Relaxed structures: Ag3In with Sb on 1 of 5 In sites

The cell and atoms relaxed within their starting symmetry. The learned potential PET-MAD chose the sites of any additives.

The crystal (Ag15In4Sb), relaxed in r2SCAN:
{"group": "C2/m", "cell": {"a": 17.848, "b": 5.954, "c": 7.269, "beta": 105.84}, "sites": [["Ag", "2a", 0, 0, 0], ["Ag", "4f", 0.25, 0.25, 0.5], ["Ag", "4i", 0.1008, 0.5, 0.4066], ["Ag", "4i", 0.2003, 0, 0.8017], ["Ag", "8j", 0.0506, 0.2469, 0.6984], ["Ag", "8j", 0.1514, 0.2483, 0.1031], ["In", "4i", 0.1006, 0, 0.4021], ["In", "4i", 0.2001, 0.5, 0.8009], ["Sb", "2b", 0, 0.5, 0]]}
